Relaxed surfaces of WMoO6 (Pnma)

Miller indices refer to the conventional cell with roughly a = 7.6 Å, b = 3.7 Å, c = 16.0 Å. A slab's termination, or an adsorbate's site, needn't be the most stable one. Unless it was free, the lattice is the bulk crystal's, which may come from another functional.

A (001) slab (4 Mo, 24 O and 4 W atoms), relaxed in r2SCAN+U with the first 16 atoms held:
32
Lattice="3.7336 0 0 0 7.3397 0 0 0 31.1869" pbc="T T F"
O 2.8 2.143 11.7
O 2.8 6.785 11.738
O 2.8 4.451 13.206
W 2.8 6.272 13.396
O 0.933 2.639 13.598
O 0.933 6.309 13.715
W 2.8 2.603 13.916
O 2.8 0.781 14.107
O 2.8 3.116 15.574
O 2.8 5.812 15.613
Mo 2.8 4.88 17.069
O 0.933 4.273 17.204
O 0.933 1.299 17.282
O 2.8 6.04 18.273
O 2.8 3.067 18.351
Mo 0.933 2.46 18.486
O 0.933 5.453 7.428
O 2.8 2.392 9.022
Mo 0.933 6.048 8.994
O 2.8 6.745 9.048
O 0.933 4.716 10.015
O 0.933 0.634 10.066
Mo 2.8 1.233 10.225
O 0.933 4.364 19.927
O 0.933 1.588 19.968
W 0.933 4.751 21.6
O 0.933 6.664 21.785
O 2.8 4.897 21.941
O 2.8 1.272 22.021
W 0.933 1.111 22.368
O 0.933 3.115 22.407
O 0.933 0.867 24.033

A (001) slab (4 Mo, 24 O and 4 W atoms), relaxed in r2SCAN+U:
32
Lattice="3.7336 0 0 0 7.3397 0 0 0 32.2156" pbc="T T F"
O 2.8 2.1 7.331
O 0.933 0.612 8.61
Mo 2.8 1.146 8.708
O 2.8 2.25 10.043
O 2.8 6.706 10.032
O 2.8 4.442 11.561
W 2.8 6.252 11.715
O 0.933 2.634 11.959
O 0.933 6.306 12.026
W 2.8 2.586 12.252
O 2.8 0.764 12.411
O 2.8 3.097 13.914
O 2.8 5.806 13.929
Mo 2.8 4.873 15.387
O 0.933 4.268 15.527
O 0.933 1.303 15.628
O 2.8 6.036 16.588
O 2.8 3.072 16.689
Mo 0.933 2.467 16.828
O 0.933 1.534 18.287
O 0.933 4.243 18.302
O 0.933 6.575 19.805
W 0.933 4.754 19.963
O 2.8 1.033 20.19
O 2.8 4.706 20.256
W 0.933 1.088 20.501
O 0.933 2.898 20.655
O 0.933 0.634 22.184
O 0.933 5.09 22.172
Mo 0.933 6.193 23.508
O 2.8 6.728 23.606
O 0.933 5.239 24.885

A (103) slab (12 Mo, 72 O and 12 W atoms), relaxed in r2SCAN+U with the first 34 atoms held:
96
Lattice="3.7336 0 0 0 27.5064 0 0 0 27.7295" pbc="T T F"
O 0.933 23.692 11.562
O 2.8 3.815 11.769
W 2.8 7.647 11.917
O 0.933 1.337 12.048
O 0.933 7.485 12.194
O 0.933 18.455 12.433
O 2.8 11.233 12.483
Mo 0.933 16.147 12.573
O 0.933 21.203 12.658
O 0.933 14.497 12.84
O 2.8 16.552 13.044
W 0.933 23.109 13.196
O 2.8 5.95 13.416
O 2.8 22.889 13.43
O 2.8 8.701 13.594
Mo 0.933 1.545 13.707
O 0.933 3.764 13.767
O 2.8 2.111 13.963
Mo 2.8 4.331 14.023
O 0.933 24.681 14.135
O 0.933 10.493 14.3
O 0.933 27.431 14.314
W 2.8 10.273 14.533
O 0.933 16.83 14.685
O 2.8 18.885 14.889
O 2.8 12.179 15.072
Mo 2.8 17.235 15.157
O 0.933 22.149 15.246
O 2.8 14.927 15.296
O 2.8 25.897 15.536
O 2.8 4.539 15.682
W 0.933 25.735 15.812
O 0.933 2.061 15.961
O 2.8 9.69 16.168
O 0.933 10.843 6.646
O 2.8 1.279 6.916
O 0.933 3.189 7.141
O 2.8 25.969 7.128
O 0.933 17.393 7.262
W 2.8 2.867 7.571
O 0.933 22.697 7.631
O 0.933 8.54 8.031
O 2.8 4.78 8.216
Mo 0.933 10.202 8.196
O 2.8 10.665 8.712
Mo 2.8 25.772 8.784
W 0.933 17.225 8.945
O 2.8 16.748 9.117
O 0.933 25.168 9.126
Mo 0.933 23.064 9.257
O 2.8 2.57 9.361
O 2.8 23.612 9.441
O 2.8 27.286 9.484
O 0.933 18.864 9.601
O 0.933 21.479 10.005
W 2.8 4.467 10.103
O 0.933 4.645 10.088
O 0.933 11.004 10.265
O 2.8 13.016 10.481
O 2.8 6.377 10.64
Mo 2.8 11.356 10.752
O 0.933 16.197 10.822
O 2.8 9.093 10.925
O 2.8 19.939 11.124
W 0.933 19.896 11.436
W 2.8 13.486 16.293
O 0.933 13.442 16.606
O 0.933 24.289 16.804
O 2.8 17.185 16.907
Mo 0.933 22.026 16.977
O 0.933 27.004 17.09
O 0.933 20.366 17.249
O 2.8 22.378 17.465
O 2.8 1.23 17.642
W 0.933 1.408 17.627
O 2.8 11.903 17.725
O 2.8 14.518 18.129
O 0.933 6.095 18.246
O 0.933 9.77 18.288
O 0.933 3.306 18.368
Mo 2.8 10.318 18.473
O 2.8 8.214 18.604
O 0.933 16.634 18.612
W 2.8 16.156 18.785
Mo 0.933 7.61 18.946
O 0.933 22.717 19.018
O 0.933 1.095 19.513
Mo 2.8 23.179 19.533
O 2.8 24.842 19.698
O 2.8 10.685 20.098
W 0.933 3.009 20.159
O 2.8 15.989 20.467
O 2.8 2.686 20.589
O 0.933 7.413 20.601
O 0.933 4.596 20.813
O 2.8 22.539 21.083

A (103) slab (12 Mo, 72 O and 12 W atoms), relaxed in r2SCAN+U with the first 52 atoms held:
96
Lattice="3.7336 0 0 0 27.5064 0 0 0 30.6943" pbc="T T F"
O 0.933 5.079 11.769
O 2.8 7.134 11.973
O 2.8 0.428 12.155
Mo 2.8 5.484 12.24
O 0.933 10.398 12.33
O 2.8 3.176 12.38
O 2.8 14.146 12.619
O 2.8 20.294 12.765
W 0.933 13.984 12.896
O 0.933 17.816 13.044
O 2.8 25.445 13.251
W 2.8 1.772 13.4
O 0.933 22.968 13.53
O 0.933 1.61 13.676
O 0.933 12.58 13.916
O 2.8 5.358 13.966
Mo 0.933 10.271 14.055
O 0.933 15.328 14.14
O 0.933 8.621 14.323
O 2.8 10.677 14.527
W 0.933 17.233 14.679
O 2.8 0.075 14.898
O 2.8 17.014 14.912
O 2.8 2.825 15.076
Mo 0.933 23.176 15.189
O 0.933 25.395 15.249
O 2.8 23.742 15.445
Mo 2.8 25.962 15.505
O 0.933 18.806 15.618
O 0.933 4.617 15.782
O 0.933 21.556 15.796
W 2.8 4.397 16.016
O 0.933 10.954 16.168
O 2.8 13.01 16.371
O 2.8 6.303 16.554
Mo 2.8 11.36 16.639
O 0.933 16.273 16.729
O 2.8 9.051 16.779
O 2.8 20.021 17.018
O 2.8 26.17 17.164
W 0.933 19.859 17.295
O 0.933 23.692 17.443
O 2.8 3.815 17.65
W 2.8 7.647 17.798
O 0.933 1.337 17.929
O 0.933 7.485 18.075
O 0.933 18.455 18.314
O 2.8 11.233 18.364
Mo 0.933 16.147 18.454
O 0.933 21.203 18.539
O 0.933 14.497 18.722
O 2.8 16.552 18.925
O 2.8 26.827 6.803
O 2.8 23.57 8.036
Mo 2.8 25.826 8.133
O 0.933 25.383 8.192
O 0.933 12.071 8.547
O 0.933 16.908 8.997
O 2.8 26.853 9.562
O 0.933 9.621 9.706
W 2.8 22.918 9.665
O 2.8 21.085 9.913
O 0.933 22.844 9.94
W 0.933 11.341 10.095
O 2.8 11.385 10.542
Mo 0.933 17.156 10.647
O 0.933 19.324 10.743
O 2.8 24.403 10.759
O 2.8 17.691 10.945
Mo 2.8 19.701 11.221
O 0.933 13.023 11.261
O 0.933 15.609 11.339
O 0.933 26.207 11.399
W 2.8 26.106 11.642
W 0.933 23.031 19.053
O 2.8 22.931 19.295
O 2.8 6.022 19.356
O 2.8 8.608 19.434
Mo 0.933 1.93 19.473
O 0.933 3.94 19.75
O 0.933 24.734 19.935
O 2.8 2.307 19.951
Mo 2.8 4.475 20.047
O 0.933 10.246 20.153
W 2.8 10.29 20.599
O 0.933 0.546 20.782
O 2.8 26.293 20.755
O 2.8 12.01 20.989
W 0.933 26.219 21.03
O 0.933 22.284 21.132
O 2.8 4.723 21.698
O 2.8 9.56 22.147
O 2.8 23.754 22.502
Mo 0.933 23.311 22.561
O 0.933 25.567 22.658
O 0.933 22.311 23.891

A (103) slab (12 Mo, 72 O and 12 W atoms), relaxed in r2SCAN+U with the first 52 atoms held:
96
Lattice="3.7336 0 0 0 27.5064 0 0 0 30.6943" pbc="T T F"
O 0.933 5.079 11.769
O 2.8 7.134 11.973
O 2.8 0.428 12.155
Mo 2.8 5.484 12.24
O 0.933 10.398 12.33
O 2.8 3.176 12.38
O 2.8 14.146 12.619
O 2.8 20.294 12.765
W 0.933 13.984 12.896
O 0.933 17.816 13.044
O 2.8 25.445 13.251
W 2.8 1.772 13.4
O 0.933 22.968 13.53
O 0.933 1.61 13.676
O 0.933 12.58 13.916
O 2.8 5.358 13.966
Mo 0.933 10.271 14.055
O 0.933 15.328 14.14
O 0.933 8.621 14.323
O 2.8 10.677 14.527
W 0.933 17.233 14.679
O 2.8 0.075 14.898
O 2.8 17.014 14.912
O 2.8 2.825 15.076
Mo 0.933 23.176 15.189
O 0.933 25.395 15.249
O 2.8 23.742 15.445
Mo 2.8 25.962 15.505
O 0.933 18.806 15.618
O 0.933 4.617 15.782
O 0.933 21.556 15.796
W 2.8 4.397 16.016
O 0.933 10.954 16.168
O 2.8 13.01 16.371
O 2.8 6.303 16.554
Mo 2.8 11.36 16.639
O 0.933 16.273 16.729
O 2.8 9.051 16.779
O 2.8 20.021 17.018
O 2.8 26.17 17.164
W 0.933 19.859 17.295
O 0.933 23.692 17.443
O 2.8 3.815 17.65
W 2.8 7.647 17.798
O 0.933 1.337 17.929
O 0.933 7.485 18.075
O 0.933 18.455 18.314
O 2.8 11.233 18.364
Mo 0.933 16.147 18.454
O 0.933 21.203 18.539
O 0.933 14.497 18.722
O 2.8 16.552 18.925
O 2.8 26.915 6.799
O 2.8 23.633 8.011
O 0.933 25.434 8.134
Mo 2.8 25.873 8.097
O 0.933 12.06 8.553
O 0.933 16.944 9.015
W 2.8 22.952 9.633
O 2.8 26.844 9.564
O 0.933 9.618 9.713
O 2.8 21.114 9.93
O 0.933 22.864 9.851
W 0.933 11.338 10.109
O 2.8 11.391 10.551
Mo 0.933 17.167 10.67
O 0.933 19.359 10.756
O 2.8 24.373 10.778
O 2.8 17.711 10.958
Mo 2.8 19.72 11.216
O 0.933 13.031 11.261
O 0.933 15.611 11.333
O 0.933 26.191 11.39
W 2.8 26.11 11.644
W 0.933 23.027 19.051
O 2.8 22.946 19.304
O 2.8 6.02 19.362
O 2.8 8.6 19.433
Mo 0.933 1.911 19.478
O 0.933 3.92 19.737
O 2.8 2.272 19.939
O 0.933 24.764 19.916
Mo 2.8 4.464 20.024
O 0.933 10.24 20.143
W 2.8 10.293 20.586
O 0.933 0.517 20.765
O 2.8 26.273 20.843
O 2.8 12.012 20.982
O 0.933 22.293 21.13
W 0.933 26.186 21.061
O 2.8 4.687 21.679
O 2.8 9.571 22.141
Mo 0.933 23.265 22.597
O 2.8 23.704 22.561
O 0.933 25.504 22.683
O 0.933 22.222 23.895

A (101) slab (8 Mo, 48 O and 8 W atoms), relaxed in r2SCAN+U with the first 21 atoms held:
64
Lattice="3.7336 0 0 0 18.0453 0 0 0 27.9542" pbc="T T F"
O 2.8 8.947 11.976
O 2.8 17.064 12.379
O 2.8 3.671 12.585
W 0.933 13.459 12.557
O 2.8 13.154 12.654
O 2.8 6.424 12.85
O 0.933 11.622 13.879
O 0.933 4.892 14.075
O 0.933 14.374 14.144
W 2.8 4.586 14.172
O 0.933 0.981 14.35
O 0.933 9.099 14.753
O 2.8 3.28 15.315
Mo 0.933 10.67 15.324
O 2.8 5.987 15.571
O 0.933 16.689 15.64
Mo 0.933 0.354 15.9
O 2.8 10.794 15.933
O 2.8 14.753 15.959
W 0.933 14.477 16.122
O 0.933 12.754 16.327
O 0.933 1.81 6.907
O 0.933 7.593 7.186
O 0.933 11.853 7.442
W 2.8 1.732 7.514
O 0.933 16.147 7.839
O 2.8 0.286 8.419
O 2.8 3.061 8.67
Mo 0.933 7.957 8.817
O 0.933 13.759 9.01
O 0.933 9.723 9.107
W 0.933 11.657 9.145
O 2.8 7.773 9.292
O 2.8 11.599 9.358
Mo 0.933 15.435 9.374
O 2.8 15.889 9.793
O 0.933 17.464 10.343
O 2.8 5.216 10.392
O 0.933 3.224 10.612
W 2.8 3.521 10.769
O 0.933 7.177 10.798
Mo 2.8 17.691 10.856
O 2.8 1.404 11.002
O 0.933 12.234 11.069
Mo 2.8 7.375 11.435
O 0.933 14.875 11.435
O 2.8 0.706 16.366
O 0.933 2.255 17.01
O 0.933 6.248 17.344
O 2.8 8.36 17.278
W 2.8 6.632 17.544
O 0.933 10.317 17.492
Mo 2.8 2.598 17.573
O 2.8 4.295 17.775
O 0.933 14.981 17.876
O 0.933 17.916 18.134
Mo 2.8 10.467 18.175
O 2.8 12.104 18.602
O 2.8 1.999 19.128
O 2.8 16.066 19.218
W 0.933 16.521 19.188
O 2.8 6.518 19.266
O 2.8 9.675 19.658
O 0.933 17.04 20.824

A (102) slab (8 Mo, 48 O and 8 W atoms), relaxed in r2SCAN+U with the first 26 atoms held:
64
Lattice="3.7336 0 0 0 22.0737 0 0 0 27.4261" pbc="T T F"
Mo 2.8 16.086 11.405
O 2.8 9.963 11.704
W 0.933 9.749 11.942
O 2.8 20.453 11.855
O 0.933 4.209 12.272
Mo 0.933 5.88 12.339
O 0.933 8.17 12.662
O 2.8 6.183 12.881
O 0.933 13.475 12.851
O 0.933 22.069 12.904
O 2.8 15.959 13.072
W 2.8 21.807 13.089
O 0.933 10.818 13.429
O 2.8 1.493 13.997
W 0.933 12.578 14.337
O 0.933 18.426 14.354
O 0.933 6.128 14.545
O 2.8 12.316 14.522
O 2.8 20.91 14.575
O 2.8 4.142 14.764
Mo 2.8 6.431 15.088
O 2.8 8.102 15.154
W 2.8 2.562 15.484
O 0.933 13.932 15.571
O 0.933 2.349 15.723
Mo 0.933 18.3 16.021
O 0.933 8.809 7.298
O 0.933 6.183 7.941
W 0.933 7.782 8.667
O 0.933 13.712 8.834
O 2.8 20.563 8.868
O 0.933 0.531 8.974
O 2.8 2.547 8.986
O 2.8 7.745 9.129
Mo 2.8 0.932 9.368
O 0.933 9.228 10.153
O 2.8 17.674 10.316
W 2.8 19.528 10.264
O 0.933 19.455 10.448
Mo 0.933 13.545 10.494
O 0.933 6.373 10.697
O 0.933 11.873 10.747
O 2.8 14.124 10.838
O 0.933 15.86 10.941
O 2.8 0.872 11.1
O 0.933 11.44 16.326
O 2.8 18.525 16.485
O 0.933 20.261 16.588
O 2.8 0.439 16.679
O 2.8 5.939 16.73
Mo 2.8 20.84 16.932
O 2.8 14.93 16.978
O 0.933 16.712 17.11
W 0.933 14.857 17.162
O 2.8 3.084 17.273
Mo 0.933 11.38 18.058
O 0.933 4.567 18.297
O 0.933 9.765 18.44
O 2.8 11.781 18.452
O 0.933 13.822 18.558
O 2.8 20.674 18.592
W 2.8 4.529 18.759
O 2.8 6.129 19.485
O 2.8 3.503 20.128

A (102) slab (12 Mo, 72 O and 12 W atoms), relaxed in r2SCAN+U with the first 30 atoms held:
96
Lattice="3.7336 0 0 0 22.0737 0 0 0 32.9076" pbc="T T F"
W 0.933 12.578 14.337
O 0.933 18.426 14.354
O 0.933 6.128 14.545
O 2.8 12.316 14.522
O 2.8 20.91 14.575
O 2.8 4.142 14.764
Mo 2.8 6.431 15.088
O 2.8 8.102 15.154
W 2.8 2.562 15.484
O 0.933 13.932 15.571
O 0.933 2.349 15.723
Mo 0.933 18.3 16.021
O 0.933 11.229 16.155
O 0.933 16.591 16.293
O 2.8 18.804 16.385
O 0.933 20.462 16.522
O 2.8 0.601 16.614
O 2.8 5.964 16.753
Mo 2.8 20.967 16.886
O 2.8 14.844 17.185
O 2.8 3.261 17.337
W 0.933 14.63 17.424
O 0.933 9.09 17.753
Mo 0.933 10.761 17.82
O 0.933 13.051 18.143
O 0.933 18.356 18.333
O 0.933 4.876 18.386
O 2.8 11.064 18.363
W 2.8 4.614 18.571
O 2.8 20.84 18.554
O 0.933 8.779 7.31
O 0.933 6.116 7.829
W 0.933 7.674 8.609
O 0.933 0.464 9.004
O 2.8 2.453 9.023
O 0.933 13.651 9.019
O 2.8 7.631 9.095
O 2.8 20.575 9.105
Mo 2.8 0.837 9.409
O 2.8 17.517 10.047
O 0.933 9.063 10.237
W 2.8 19.398 10.384
O 0.933 19.212 10.534
O 0.933 6.278 10.693
Mo 0.933 13.396 10.679
O 0.933 11.711 10.819
O 0.933 15.731 10.905
O 2.8 14.03 10.988
O 2.8 0.784 11.148
Mo 2.8 16.064 11.231
W 0.933 9.618 11.938
O 2.8 9.983 11.899
O 2.8 20.248 11.99
O 0.933 4.143 12.308
Mo 0.933 5.83 12.333
O 0.933 8.096 12.763
O 2.8 16.722 12.754
O 0.933 21.954 12.845
O 2.8 6.132 12.907
O 0.933 13.596 12.861
W 2.8 21.844 13.117
O 0.933 10.951 13.42
O 2.8 1.449 13.946
O 0.933 15.744 18.961
O 2.8 6.241 19.487
W 0.933 17.422 19.791
O 2.8 3.597 20.047
O 0.933 11.061 20.001
O 2.8 9.097 20.145
O 2.8 17.312 20.062
O 0.933 0.471 20.154
Mo 2.8 11.363 20.574
O 2.8 13.049 20.599
O 0.933 19.018 20.918
O 0.933 7.21 21.009
W 2.8 7.575 20.969
Mo 0.933 1.129 21.677
O 0.933 16.408 21.76
O 0.933 3.162 21.919
O 2.8 1.462 22.003
O 2.8 5.482 22.088
Mo 2.8 3.796 22.229
O 2.8 10.914 22.215
O 2.8 20.054 22.374
W 0.933 19.868 22.524
O 2.8 8.129 22.671
O 0.933 21.749 22.861
Mo 0.933 16.355 23.499
O 0.933 9.562 23.813
O 0.933 18.691 23.803
O 2.8 3.542 23.889
O 0.933 14.74 23.884
O 2.8 16.728 23.904
W 2.8 9.519 24.298
O 2.8 11.076 25.079
O 2.8 8.414 25.598

A (101) slab (8 Mo, 48 O and 8 W atoms), relaxed in r2SCAN+U:
64
Lattice="3.7336 0 0 0 18.0453 0 0 0 27.5158" pbc="T T F"
O 2.8 3.57 6.988
O 2.8 6.996 7.086
O 0.933 16.564 7.221
O 2.8 0.297 7.769
O 0.933 5.136 7.844
Mo 2.8 16.561 7.847
Mo 2.8 5.576 7.951
O 0.933 11.636 7.961
O 0.933 1.934 8.13
W 2.8 2.288 8.19
O 0.933 14.356 8.168
W 0.933 12.861 9.136
O 2.8 16.329 9.476
O 2.8 12.867 9.589
O 2.8 3.171 9.676
O 2.8 6.006 9.659
O 0.933 11.413 10.846
O 0.933 4.734 11.013
O 0.933 14.269 11.018
O 0.933 1.005 11.377
W 2.8 4.767 11.421
O 0.933 8.967 11.905
O 2.8 3.345 12.44
Mo 0.933 10.576 12.359
O 2.8 6.018 12.62
O 0.933 16.694 12.601
W 0.933 14.404 12.746
Mo 0.933 0.344 12.927
O 2.8 10.739 12.957
O 2.8 14.784 12.979
O 0.933 12.727 13.196
O 2.8 0.726 13.414
O 0.933 2.259 14.102
O 2.8 8.304 14.32
O 0.933 6.247 14.537
Mo 2.8 2.641 14.589
O 0.933 10.291 14.559
W 2.8 6.627 14.77
O 2.8 4.336 14.915
O 0.933 15.012 14.896
O 0.933 17.686 15.075
Mo 2.8 10.454 15.157
O 2.8 12.064 15.611
O 2.8 1.981 16.138
W 0.933 16.263 16.095
O 2.8 6.762 16.498
O 2.8 16.297 16.503
O 2.8 9.617 16.67
O 0.933 17.86 17.84
O 0.933 8.164 17.927
O 0.933 15.025 17.857
O 0.933 4.702 18.04
W 2.8 8.17 18.38
W 0.933 0.697 19.326
O 2.8 6.675 19.348
O 2.8 1.051 19.386
O 2.8 9.395 19.554
Mo 0.933 15.454 19.565
O 0.933 2.689 19.747
Mo 0.933 4.47 19.669
O 2.8 15.894 19.672
O 2.8 4.466 20.295
O 0.933 14.035 20.43
O 0.933 17.46 20.527

A (101) slab (12 Mo, 72 O and 12 W atoms), relaxed in r2SCAN+U:
96
Lattice="3.7336 0 0 0 18.0453 0 0 0 34.2209" pbc="T T F"
O 2.8 3.444 6.901
O 2.8 6.871 6.975
O 0.933 16.478 7.181
O 2.8 0.217 7.687
O 0.933 5.021 7.762
Mo 2.8 16.481 7.809
Mo 2.8 5.468 7.866
O 0.933 11.578 8.003
O 0.933 1.843 8.109
W 2.8 2.197 8.134
O 0.933 14.301 8.179
W 0.933 12.817 9.165
O 2.8 16.29 9.443
O 2.8 3.138 9.591
O 2.8 5.936 9.562
O 2.8 12.808 9.612
O 0.933 4.678 10.929
O 0.933 11.318 10.866
O 0.933 14.148 11.044
O 0.933 0.898 11.285
W 2.8 4.683 11.326
O 0.933 8.883 11.941
O 2.8 3.259 12.324
Mo 0.933 10.499 12.382
O 0.933 16.595 12.53
O 2.8 5.925 12.554
Mo 0.933 0.243 12.842
W 0.933 14.289 12.782
O 2.8 10.641 13.007
O 2.8 14.659 12.968
O 0.933 12.604 13.234
O 2.8 0.638 13.322
O 0.933 2.168 14.001
O 2.8 8.155 14.264
Mo 2.8 2.521 14.508
O 0.933 6.126 14.451
O 0.933 10.161 14.597
W 2.8 6.469 14.651
O 2.8 4.23 14.812
O 0.933 14.98 14.81
O 0.933 17.637 14.994
Mo 2.8 10.315 15.177
O 2.8 11.891 15.727
O 2.8 1.868 16.046
W 0.933 16.239 16.045
O 2.8 6.592 16.414
O 2.8 16.175 16.407
O 2.8 9.378 16.642
O 0.933 14.638 17.579
O 0.933 7.841 17.814
O 0.933 17.424 17.807
O 0.933 4.103 18.175
W 2.8 7.777 18.176
O 0.933 12.125 18.494
Mo 0.933 13.701 19.044
O 2.8 6.379 19.227
O 0.933 1.741 19.409
O 2.8 9.036 19.411
O 2.8 13.855 19.624
W 0.933 17.547 19.57
Mo 0.933 3.45 19.713
O 2.8 17.89 19.769
O 0.933 15.861 19.957
O 2.8 3.802 20.22
O 0.933 5.332 20.898
O 2.8 11.411 20.987
O 0.933 13.375 21.214
O 0.933 9.357 21.253
Mo 2.8 5.728 21.379
W 2.8 9.727 21.439
O 0.933 0.045 21.667
O 2.8 7.421 21.691
Mo 2.8 13.517 21.839
O 0.933 2.712 21.897
O 2.8 15.133 22.28
W 0.933 1.288 22.894
O 2.8 5.073 22.935
O 2.8 9.868 23.177
O 2.8 1.293 23.292
O 2.8 12.698 23.355
O 0.933 2.833 24.629
O 0.933 11.207 24.609
O 0.933 0.034 24.659
O 0.933 7.726 24.778
W 2.8 11.199 25.056
O 2.8 9.715 26.042
W 0.933 3.773 26.087
O 2.8 4.128 26.112
O 2.8 12.438 26.218
Mo 0.933 0.503 26.355
Mo 0.933 7.535 26.412
O 2.8 0.95 26.459
O 0.933 5.753 26.534
O 2.8 7.538 27.04
O 0.933 17.145 27.246
O 0.933 2.527 27.32
